Relaxed structures from a DFT study of Ta at the coincidence interface of Ru(0001) with Ti-terminated TiN(111)

They can include metastable forms and reference structures, such as a clean host or a free molecule. Learned potentials proposed many of the starting structures, and made any amorphous part.

A slab (N39Ru95TaTi52, net moment 8.2 μB), relaxed in r2SCAN with the first 42 atoms held:
187
Lattice="10.8172 0 0 -5.4086 9.368 0 0 0 33.02" pbc="T T F"
N 9.146 0.509 12.517
N 1.241 1.209 12.483
N 4.123 1.935 12.506
N 7.038 2.648 12.53
N -0.829 3.342 12.506
N 2.091 4.081 12.517
N 4.997 4.837 12.53
N -2.904 5.509 12.53
N 5.836 7.718 12.506
N -2.106 8.404 12.517
N 0.021 6.216 12.559
N 2.923 7.017 12.559
N 0.777 9.129 12.559
Ti 0.005 0.037 13.664
Ti 2.873 0.724 13.664
Ti 5.772 1.468 13.702
Ti 8.705 2.208 13.712
Ti 0.844 2.865 13.664
Ti 3.782 3.613 13.712
Ti 6.649 4.331 13.696
Ti -1.25 5.003 13.702
Ti 1.758 5.74 13.688
Ti 4.608 6.523 13.702
Ti -3.357 7.173 13.712
Ti -0.503 7.863 13.688
Ti 2.466 8.76 13.688
Ru 1.241 1.209 15.93
Ru 3.972 1.2 15.915
Ru 6.758 1.179 15.923
Ru 9.415 1.167 15.922
Ru 2.525 3.518 15.922
Ru 5.323 3.512 15.897
Ru -0.117 3.578 15.915
Ru 8.022 3.593 15.897
Ru 3.865 5.813 15.923
Ru 6.602 5.89 15.897
Ru -1.492 6.002 15.923
Ru 5.276 8.216 15.915
Ru -2.811 8.309 15.922
Ru 1.175 5.907 16.024
Ru 2.613 8.171 16.024
Ru -0.067 8.285 16.024
Ti 10.809 0.005 6.503
Ti 2.908 0.729 6.503
Ti 5.818 1.448 6.503
Ti 8.728 2.169 6.502
Ti 0.822 2.892 6.503
Ti 3.737 3.613 6.502
Ti 6.649 4.332 6.5
Ti -1.256 5.054 6.503
Ti 1.656 5.774 6.507
Ti 4.568 6.492 6.503
Ti -3.335 7.213 6.502
Ti -0.422 7.934 6.507
Ti 2.487 8.654 6.507
N 4.569 0.247 7.622
N 7.478 0.968 7.622
N -0.425 1.689 7.617
N 2.49 2.412 7.617
N 5.4 3.132 7.618
N 8.313 3.849 7.618
N 0.41 4.572 7.622
N 3.322 5.296 7.622
N 6.236 6.013 7.618
N -1.669 6.731 7.622
N 1.241 7.454 7.625
N 4.152 8.175 7.622
N -3.75 8.894 7.617
Ti 9.142 0.491 8.828
Ti 1.241 1.209 8.821
Ti 4.154 1.928 8.83
Ti 7.062 2.649 8.828
Ti -0.838 3.372 8.829
Ti 2.078 4.093 8.828
Ti 4.987 4.816 8.828
Ti -2.917 5.53 8.828
Ti -0.003 6.252 8.837
Ti 2.905 6.977 8.837
Ti 5.816 7.695 8.829
Ti -2.088 8.41 8.828
Ti 0.822 9.133 8.837
N 10.809 0.006 10.069
N 2.907 0.728 10.069
N 5.812 1.45 10.081
N 8.722 2.166 10.074
N 0.824 2.892 10.068
N 3.738 3.619 10.074
N 6.649 4.332 10.078
N -1.254 5.047 10.081
N 1.66 5.777 10.089
N 4.573 6.498 10.081
N -3.329 7.209 10.074
N -0.421 7.93 10.089
N 2.484 8.656 10.089
Ti 4.563 0.242 11.334
Ti 7.467 0.97 11.333
Ti -0.428 1.68 11.323
Ti 2.483 2.419 11.323
Ti 5.387 3.137 11.324
Ti 8.314 3.835 11.324
Ti 0.417 4.569 11.334
Ti 3.329 5.304 11.333
Ti 6.247 6.022 11.325
Ti -1.666 6.72 11.333
Ti 4.151 8.183 11.334
Ti -3.742 8.895 11.323
Ti 1.241 7.454 11.361
Ru -0.113 2.005 18.048
Ru 2.603 1.983 18.049
Ru 6.645 4.333 18.027
Ru -4.181 9.009 18.042
Ru 5.324 1.983 18.057
Ru 8.02 2.008 18.061
Ru 1.226 4.332 18.078
Ru 3.951 4.305 18.053
Ru -1.472 4.359 18.06
Ru 2.588 6.647 18.108
Ru -2.845 6.683 18.052
Ru -0.134 6.691 18.115
Ru 5.275 6.653 18.058
Ru -1.46 9.026 18.074
Ru 1.263 9.026 18.111
Ru 3.949 9.006 18.07
Ru 1.245 1.207 20.148
Ru 3.948 1.215 20.173
Ru 6.658 1.221 20.179
Ru 9.352 1.212 20.159
Ru 2.597 3.538 20.16
Ru 5.301 3.548 20.167
Ru -0.122 3.551 20.191
Ru 7.995 3.554 20.157
Ru -1.482 5.902 20.167
Ru 1.228 5.893 20.188
Ru 3.951 5.877 20.173
Ru 6.639 5.89 20.163
Ru -2.825 8.238 20.167
Ru -0.115 8.246 20.199
Ru 2.601 8.23 20.196
Ru 5.299 8.225 20.167
Ru -0.113 1.968 22.306
Ru 2.581 1.993 22.329
Ru 5.295 1.992 22.337
Ru 8.01 1.997 22.332
Ru -1.486 4.345 22.309
Ru 1.256 4.341 22.308
Ru 3.94 4.328 22.332
Ru 6.646 4.332 22.321
Ru -2.822 6.677 22.333
Ru -0.117 6.666 22.333
Ru 2.589 6.671 22.333
Ru 5.292 6.674 22.341
Ru -4.173 9.02 22.329
Ru -1.472 9.018 22.334
Ru 1.239 9.018 22.337
Ru 3.945 9.02 22.331
Ru 1.257 1.19 24.485
Ru 3.937 1.212 24.468
Ru 6.65 1.213 24.466
Ru 9.331 1.19 24.483
Ru 2.616 3.544 24.484
Ru 7.969 3.544 24.482
Ta -0.116 3.551 24.518
Ru 5.295 3.558 24.477
Ru -1.476 5.92 24.482
Ru 1.243 5.919 24.486
Ru 3.941 5.891 24.475
Ru 6.648 5.891 24.475
Ru -2.823 8.234 24.478
Ru -0.116 8.232 24.47
Ru 2.595 8.232 24.482
Ru 5.295 8.238 24.477
Ru 2.601 1.987 26.523
Ru 5.296 1.989 26.516
Ru 7.988 1.986 26.524
Ru 3.952 4.327 26.526
Ru 6.638 4.327 26.525
Ru -2.816 6.685 26.525
Ru -0.116 6.687 26.522
Ru 2.59 6.682 26.524
Ru 5.296 6.673 26.523
Ru -4.16 9.01 26.525
Ru -1.462 9.019 26.514
Ru 1.237 9.018 26.514
Ru 3.935 9.012 26.524
Ru -0.115 1.954 26.561
Ru -1.497 4.348 26.56
Ru 1.268 4.351 26.561

A slab (N39Ru96TaTi52, net moment 7.7 μB), relaxed in r2SCAN with the first 42 atoms held:
188
Lattice="10.8172 0 0 -5.4086 9.368 0 0 0 33.02" pbc="T T F"
N 9.146 0.509 12.517
N 1.241 1.209 12.483
N 4.123 1.935 12.506
N 7.038 2.648 12.53
N -0.829 3.342 12.506
N 2.091 4.081 12.517
N 4.997 4.837 12.53
N -2.904 5.509 12.53
N 5.836 7.718 12.506
N -2.106 8.404 12.517
N 0.021 6.216 12.559
N 2.923 7.017 12.559
N 0.777 9.129 12.559
Ti 0.005 0.037 13.664
Ti 2.873 0.724 13.664
Ti 5.772 1.468 13.702
Ti 8.705 2.208 13.712
Ti 0.844 2.865 13.664
Ti 3.782 3.613 13.712
Ti 6.649 4.331 13.696
Ti -1.25 5.003 13.702
Ti 1.758 5.74 13.688
Ti 4.608 6.523 13.702
Ti -3.357 7.173 13.712
Ti -0.503 7.863 13.688
Ti 2.466 8.76 13.688
Ru 1.241 1.209 15.93
Ru 3.972 1.2 15.915
Ru 6.758 1.179 15.923
Ru 9.415 1.167 15.922
Ru 2.525 3.518 15.922
Ru 5.323 3.512 15.897
Ru -0.117 3.578 15.915
Ru 8.022 3.593 15.897
Ru 3.865 5.813 15.923
Ru 6.602 5.89 15.897
Ru -1.492 6.002 15.923
Ru 5.276 8.216 15.915
Ru -2.811 8.309 15.922
Ru 1.175 5.907 16.024
Ru 2.613 8.171 16.024
Ru -0.067 8.285 16.024
Ta -0.003 6.261 4.511
Ti 10.809 0.005 6.488
Ti 2.91 0.726 6.496
Ti 5.816 1.429 6.494
Ti 8.73 2.172 6.495
Ti 0.81 2.932 6.481
Ti 3.723 3.625 6.493
Ti 6.668 4.338 6.49
Ti -1.211 5.098 6.513
Ti 1.596 5.791 6.517
Ti 4.564 6.493 6.495
Ti -3.293 7.203 6.479
Ti -0.406 7.874 6.518
Ti 2.459 8.622 6.484
N 4.561 0.263 7.617
N 7.483 0.96 7.603
N -0.422 1.689 7.599
N 2.481 2.412 7.597
N 5.401 3.132 7.594
N 8.305 3.833 7.614
N 3.34 5.296 7.617
N 6.24 6.02 7.599
N 4.151 8.177 7.604
N -3.751 8.891 7.599
N 0.408 4.572 7.672
N -1.667 6.731 7.673
N 1.241 7.453 7.676
Ti 9.14 0.489 8.814
Ti 1.241 1.212 8.807
Ti 4.148 1.941 8.821
Ti 7.054 2.638 8.82
Ti -0.849 3.361 8.83
Ti 2.091 4.09 8.828
Ti 5.001 4.814 8.819
Ti -2.926 5.52 8.828
Ti 2.921 6.973 8.836
Ti 5.82 7.693 8.815
Ti -2.093 8.426 8.827
Ti 0.818 9.146 8.837
Ti -0.002 6.252 8.907
N 10.809 0.006 10.06
N 2.903 0.734 10.065
N 5.808 1.452 10.079
N 8.719 2.16 10.071
N 0.824 2.892 10.065
N 3.743 3.621 10.072
N 6.649 4.327 10.076
N -1.259 5.041 10.091
N 1.668 5.775 10.099
N 4.58 6.498 10.077
N -3.329 7.209 10.071
N -0.424 7.938 10.099
N 2.485 8.655 10.086
Ti 4.565 0.24 11.329
Ti 7.471 0.971 11.331
Ti -0.427 1.678 11.32
Ti 2.483 2.415 11.321
Ti 5.387 3.137 11.321
Ti 8.315 3.838 11.319
Ti 0.417 4.566 11.339
Ti 3.327 5.303 11.327
Ti 6.244 6.024 11.324
Ti -1.67 6.722 11.337
Ti 4.152 8.185 11.332
Ti -3.744 8.895 11.321
Ti 1.244 7.456 11.365
Ru -0.113 2.002 18.044
Ru 2.601 1.983 18.045
Ru 6.647 4.332 18.031
Ru -4.182 9.01 18.045
Ru 5.324 1.984 18.056
Ru 8.02 2.008 18.056
Ru 1.228 4.332 18.074
Ru 3.948 4.306 18.056
Ru -1.475 4.361 18.056
Ru 2.587 6.647 18.111
Ru -2.844 6.682 18.056
Ru -0.136 6.691 18.111
Ru 5.274 6.652 18.056
Ru -1.461 9.025 18.073
Ru 1.264 9.026 18.11
Ru 3.948 9.007 18.073
Ru 1.238 1.209 20.157
Ru 3.947 1.216 20.169
Ru 6.659 1.222 20.175
Ru 9.357 1.214 20.168
Ru 2.592 3.543 20.168
Ru 5.301 3.547 20.166
Ru -0.122 3.551 20.169
Ru 7.999 3.558 20.166
Ru -1.484 5.896 20.176
Ru 1.23 5.887 20.196
Ru 3.948 5.875 20.176
Ru 6.641 5.889 20.166
Ru -2.825 8.238 20.168
Ru -0.115 8.245 20.196
Ru 2.6 8.231 20.196
Ru 5.299 8.228 20.169
Ru -0.113 1.991 22.329
Ru 2.588 1.988 22.329
Ru 5.294 1.99 22.333
Ru 8.001 1.992 22.333
Ru -1.468 4.334 22.333
Ru 1.236 4.329 22.33
Ru 3.94 4.329 22.333
Ru 6.645 4.333 22.321
Ru -2.824 6.678 22.333
Ru -0.119 6.674 22.333
Ru 2.59 6.673 22.333
Ru 5.292 6.674 22.333
Ru -4.174 9.019 22.329
Ru -1.471 9.019 22.33
Ru 1.238 9.019 22.333
Ru 3.945 9.018 22.33
Ru 1.236 1.21 24.47
Ru 3.94 1.211 24.47
Ru 6.645 1.211 24.467
Ru 9.35 1.209 24.469
Ru -0.117 3.55 24.47
Ru 2.587 3.551 24.469
Ru 5.294 3.553 24.468
Ru 7.996 3.552 24.468
Ru -1.47 5.893 24.467
Ru 1.236 5.893 24.472
Ru 3.942 5.893 24.467
Ru 6.645 5.893 24.467
Ru -2.82 8.237 24.469
Ru -0.117 8.236 24.472
Ru 2.589 8.236 24.472
Ru 5.294 8.236 24.47
Ru -0.117 1.991 26.514
Ru 2.59 1.992 26.514
Ru 5.294 1.994 26.515
Ru 7.997 1.992 26.515
Ru -1.47 4.332 26.515
Ru 1.236 4.333 26.513
Ru 3.942 4.333 26.515
Ru 6.646 4.333 26.514
Ru -2.82 6.674 26.515
Ru -0.116 6.677 26.513
Ru 2.588 6.673 26.513
Ru 5.296 6.673 26.515
Ru -4.17 9.015 26.514
Ru -1.467 9.018 26.513
Ru 1.24 9.017 26.513
Ru 3.942 9.016 26.513

A slab (N39Ru96TaTi52, net moment 3.3 μB), relaxed in r2SCAN with the first 42 atoms held:
188
Lattice="10.8172 0 0 -5.4086 9.368 0 0 0 33.02" pbc="T T F"
N 9.146 0.509 12.517
N 1.241 1.209 12.483
N 4.123 1.935 12.506
N 7.038 2.648 12.53
N -0.829 3.342 12.506
N 2.091 4.081 12.517
N 4.997 4.837 12.53
N -2.904 5.509 12.53
N 5.836 7.718 12.506
N -2.106 8.404 12.517
N 0.021 6.216 12.559
N 2.923 7.017 12.559
N 0.777 9.129 12.559
Ti 0.005 0.037 13.664
Ti 2.873 0.724 13.664
Ti 5.772 1.468 13.702
Ti 8.705 2.208 13.712
Ti 0.844 2.865 13.664
Ti 3.782 3.613 13.712
Ti 6.649 4.331 13.696
Ti -1.25 5.003 13.702
Ti 1.758 5.74 13.688
Ti 4.608 6.523 13.702
Ti -3.357 7.173 13.712
Ti -0.503 7.863 13.688
Ti 2.466 8.76 13.688
Ru 1.241 1.209 15.93
Ru 3.972 1.2 15.915
Ru 6.758 1.179 15.923
Ru 9.415 1.167 15.922
Ru 2.525 3.518 15.922
Ru 5.323 3.512 15.897
Ru -0.117 3.578 15.915
Ru 8.022 3.593 15.897
Ru 3.865 5.813 15.923
Ru 6.602 5.89 15.897
Ru -1.492 6.002 15.923
Ru 5.276 8.216 15.915
Ru -2.811 8.309 15.922
Ru 1.175 5.907 16.024
Ru 2.613 8.171 16.024
Ru -0.067 8.285 16.024
Ta -0.004 6.261 4.515
Ti 10.809 0.005 6.487
Ti 2.908 0.724 6.495
Ti 5.815 1.427 6.494
Ti 8.732 2.172 6.494
Ti 0.81 2.934 6.474
Ti 3.721 3.627 6.493
Ti 6.671 4.339 6.49
Ti -1.213 5.096 6.52
Ti 1.598 5.79 6.524
Ti 4.563 6.495 6.494
Ti -3.291 7.203 6.472
Ti -0.406 7.876 6.525
Ti 2.457 8.62 6.477
N 4.56 0.263 7.617
N 7.482 0.961 7.601
N -0.423 1.689 7.597
N 2.482 2.412 7.595
N 5.401 3.132 7.592
N 8.305 3.833 7.614
N 3.34 5.296 7.617
N 6.24 6.019 7.597
N 4.151 8.177 7.602
N -3.751 8.892 7.597
N 0.408 4.572 7.673
N -1.668 6.732 7.674
N 1.242 7.453 7.677
Ti 9.138 0.488 8.812
Ti 1.24 1.214 8.806
Ti 4.15 1.94 8.821
Ti 7.054 2.64 8.819
Ti -0.849 3.36 8.831
Ti 2.09 4.09 8.829
Ti 5 4.813 8.819
Ti -2.925 5.521 8.829
Ti 2.921 6.974 8.837
Ti 5.822 7.693 8.814
Ti -2.093 8.426 8.828
Ti 0.819 9.145 8.838
Ti -0.002 6.252 8.91
N 10.809 0.006 10.059
N 2.903 0.735 10.064
N 5.809 1.453 10.079
N 8.719 2.16 10.07
N 0.824 2.891 10.065
N 3.743 3.62 10.072
N 6.648 4.327 10.076
N -1.259 5.041 10.091
N 1.668 5.775 10.099
N 4.58 6.498 10.076
N -3.33 7.21 10.07
N -0.424 7.938 10.099
N 2.485 8.655 10.085
Ti 4.565 0.24 11.329
Ti 7.471 0.971 11.331
Ti -0.427 1.678 11.32
Ti 2.483 2.415 11.321
Ti 5.387 3.137 11.321
Ti 8.315 3.838 11.319
Ti 0.417 4.565 11.34
Ti 3.327 5.303 11.327
Ti 6.243 6.024 11.323
Ti -1.67 6.722 11.338
Ti 4.152 8.185 11.332
Ti -3.745 8.895 11.32
Ti 1.244 7.457 11.366
Ru -0.113 2.002 18.044
Ru 2.602 1.982 18.045
Ru 6.647 4.332 18.031
Ru -4.181 9.01 18.045
Ru 5.324 1.983 18.056
Ru 8.02 2.008 18.056
Ru 1.228 4.331 18.073
Ru 3.949 4.305 18.056
Ru -1.475 4.36 18.056
Ru 2.587 6.646 18.111
Ru -2.844 6.682 18.056
Ru -0.135 6.69 18.111
Ru 5.275 6.652 18.056
Ru -1.46 9.025 18.073
Ru 1.264 9.025 18.11
Ru 3.949 9.006 18.073
Ru 1.239 1.208 20.157
Ru 3.948 1.215 20.169
Ru 6.66 1.221 20.175
Ru 9.358 1.212 20.168
Ru -0.122 3.55 20.169
Ru 2.592 3.542 20.168
Ru 5.301 3.546 20.166
Ru 8 3.556 20.166
Ru -1.483 5.895 20.176
Ru 1.231 5.886 20.196
Ru 3.949 5.874 20.176
Ru 6.641 5.888 20.166
Ru -2.824 8.237 20.168
Ru -0.114 8.244 20.196
Ru 2.6 8.23 20.196
Ru 5.3 8.226 20.169
Ru -0.112 1.99 22.329
Ru 2.588 1.987 22.329
Ru 5.295 1.989 22.333
Ru 8.002 1.991 22.333
Ru -1.467 4.332 22.333
Ru 1.237 4.327 22.33
Ru 3.941 4.327 22.333
Ru 6.646 4.331 22.321
Ru -2.823 6.676 22.333
Ru -0.118 6.673 22.333
Ru 2.591 6.671 22.333
Ru 5.292 6.673 22.333
Ru -4.173 9.017 22.329
Ru -1.471 9.017 22.33
Ru 1.239 9.018 22.333
Ru 3.945 9.017 22.33
Ru 1.237 1.208 24.47
Ru 3.941 1.208 24.47
Ru 6.646 1.209 24.467
Ru 9.351 1.207 24.469
Ru -0.116 3.548 24.47
Ru 2.588 3.549 24.469
Ru 7.997 3.55 24.468
Ru 5.295 3.55 24.467
Ru -1.469 5.891 24.467
Ru 1.237 5.89 24.472
Ru 3.942 5.891 24.467
Ru 6.646 5.89 24.467
Ru -2.819 8.235 24.469
Ru -0.116 8.234 24.472
Ru 2.59 8.234 24.472
Ru 5.295 8.234 24.47
Ru -0.116 1.988 26.514
Ru 2.591 1.99 26.514
Ru 5.295 1.991 26.515
Ru 7.998 1.99 26.515
Ru -1.469 4.33 26.515
Ru 1.237 4.331 26.513
Ru 3.943 4.33 26.515
Ru 6.646 4.331 26.514
Ru -2.819 6.672 26.515
Ru -0.115 6.674 26.513
Ru 2.589 6.671 26.513
Ru 5.297 6.671 26.515
Ru -4.169 9.013 26.514
Ru -1.466 9.015 26.513
Ru 1.24 9.014 26.513
Ru 3.943 9.014 26.513
